Relaxed structures: RaSrPd2O6

In RaSrPd2O6, every Sr atom was replaced by Ca or Ba. Each began in the structure of RaSrPd2O6, and the atoms and the lattice relaxed within its symmetry.

RaSrPd2O6 (P3m1), relaxed in MS1 (VASP):
{"group": "P3m1", "cell": {"a": 5.744, "c": 5.347}, "sites": [["O", "3d", 0.1524, 0.3048, 0.4168], ["O", "3d", 0.3019, 0.151, 0.9222], ["Pd", "1a", 0, 0, 0.1718], ["Pd", "1a", 0, 0, 0.6725], ["Ra", "1c", "2/3", "1/3", 0.5265], ["Sr", "1b", "1/3", "2/3", 0.0691]]}

RaSrPd2O6 (P3m1), relaxed in PBEsol0 (VASP):
{"group": "P3m1", "cell": {"a": 5.65, "c": 5.265}, "sites": [["O", "3d", 0.1521, 0.3041, 0.4174], ["O", "3d", 0.3012, 0.1506, 0.9226], ["Pd", "1a", 0, 0, 0.1722], ["Pd", "1a", 0, 0, 0.6729], ["Ra", "1c", "2/3", "1/3", 0.5225], ["Sr", "1b", "1/3", "2/3", 0.0693]]}

RaSrPd2O6 (P3m1), relaxed in HSE06 (our DFT code):
{"group": "P3m1", "cell": {"a": 5.725, "c": 5.308}, "sites": [["O", "3d", 0.151, 0.3021, 0.4162], ["O", "3d", 0.2985, 0.1492, 0.9219], ["Pd", "1a", 0, 0, 0.1713], ["Pd", "1a", 0, 0, 0.6724], ["Ra", "1c", "2/3", "1/3", 0.5249], ["Sr", "1b", "1/3", "2/3", 0.0738]]}

RaCaPd2O6 (P3m1), relaxed in PBEsol (our DFT code):
{"group": "P3m1", "cell": {"a": 5.652, "c": 5.345}, "sites": [["Ca", "1b", "1/3", "2/3", 0.1285], ["O", "3d", 0.1546, 0.3091, 0.4069], ["O", "3d", 0.3021, 0.151, 0.9154], ["Pd", "1a", 0, 0, 0.1628], ["Pd", "1a", 0, 0, 0.6652], ["Ra", "1c", "2/3", "1/3", 0.5335]]}

RaCaPd2O6 (P3m1), relaxed in r2SCAN+D3(BJ) (our DFT code):
{"group": "P3m1", "cell": {"a": 5.664, "c": 5.314}, "sites": [["Ca", "1b", "1/3", "2/3", 0.1184], ["O", "3d", 0.1555, 0.3109, 0.4088], ["O", "3d", 0.304, 0.152, 0.9188], ["Pd", "1a", 0, 0, 0.1658], ["Pd", "1a", 0, 0, 0.6683], ["Ra", "1c", "2/3", "1/3", 0.522]]}

RaCaPd2O6 (P3m1), relaxed in MS1 (VASP):
{"group": "P3m1", "cell": {"a": 5.728, "c": 5.351}, "sites": [["Ca", "1b", "1/3", "2/3", 0.1217], ["O", "3d", 0.1534, 0.3069, 0.4079], ["O", "3d", 0.3005, 0.1503, 0.9161], ["Pd", "1a", 0, 0, 0.1641], ["Pd", "1a", 0, 0, 0.6666], ["Ra", "1c", "2/3", "1/3", 0.5328]]}

RaCaPd2O6 (P3m1), relaxed in HSE06 (our DFT code):
{"group": "P3m1", "cell": {"a": 5.735, "c": 5.315}, "sites": [["Ca", "1b", "1/3", "2/3", 0.1387], ["O", "3d", 0.1516, 0.3031, 0.4057], ["O", "3d", 0.2954, 0.1477, 0.9132], ["Pd", "1a", 0, 0, 0.1613], ["Pd", "1a", 0, 0, 0.6644], ["Ra", "1c", "2/3", "1/3", 0.5359]]}

BaRaPd2O6 (P3m1), relaxed in PBEsol (our DFT code):
{"group": "P3m1", "cell": {"a": 5.726, "c": 5.349}, "sites": [["Ba", "1b", "1/3", "2/3", 0.0392], ["O", "3d", 0.1514, 0.3028, 0.4224], ["O", "3d", 0.3019, 0.151, 0.9246], ["Pd", "1a", 0, 0, 0.175], ["Pd", "1a", 0, 0, 0.6751], ["Ra", "1c", "2/3", "1/3", 0.5268]]}

BaRaPd2O6 (P3m1), relaxed in r2SCAN+D3(BJ) (our DFT code):
{"group": "P3m1", "cell": {"a": 5.758, "c": 5.302}, "sites": [["Ba", "1b", "1/3", "2/3", 0.0209], ["O", "3d", 0.1521, 0.3042, 0.4271], ["O", "3d", 0.3034, 0.1517, 0.9292], ["Pd", "1a", 0, 0, 0.1795], ["Pd", "1a", 0, 0, 0.6797], ["Ra", "1c", "2/3", "1/3", 0.508]]}

BaRaPd2O6 (P3m1), relaxed in MS1 (VASP):
{"group": "P3m1", "cell": {"a": 5.82, "c": 5.35}, "sites": [["Ba", "1b", "1/3", "2/3", 0.0362], ["O", "3d", 0.1501, 0.3003, 0.4232], ["O", "3d", 0.2995, 0.1497, 0.9249], ["Pd", "1a", 0, 0, 0.1759], ["Pd", "1a", 0, 0, 0.6761], ["Ra", "1c", "2/3", "1/3", 0.5246]]}

BaRaPd2O6 (P3m1), relaxed in PBEsol0 (VASP):
{"group": "P3m1", "cell": {"a": 5.72, "c": 5.267}, "sites": [["Ba", "1b", "1/3", "2/3", 0.035], ["O", "3d", 0.1499, 0.2999, 0.4238], ["O", "3d", 0.299, 0.1495, 0.9257], ["Pd", "1a", 0, 0, 0.1763], ["Pd", "1a", 0, 0, 0.6765], ["Ra", "1c", "2/3", "1/3", 0.5207]]}

BaRaPd2O6 (P3m1), relaxed in HSE06 (our DFT code):
{"group": "P3m1", "cell": {"a": 5.803, "c": 5.31}, "sites": [["Ba", "1b", "1/3", "2/3", 0.0392], ["O", "3d", 0.1485, 0.2971, 0.4228], ["O", "3d", 0.2962, 0.1481, 0.9246], ["Pd", "1a", 0, 0, 0.1755], ["Pd", "1a", 0, 0, 0.6758], ["Ra", "1c", "2/3", "1/3", 0.5246]]}
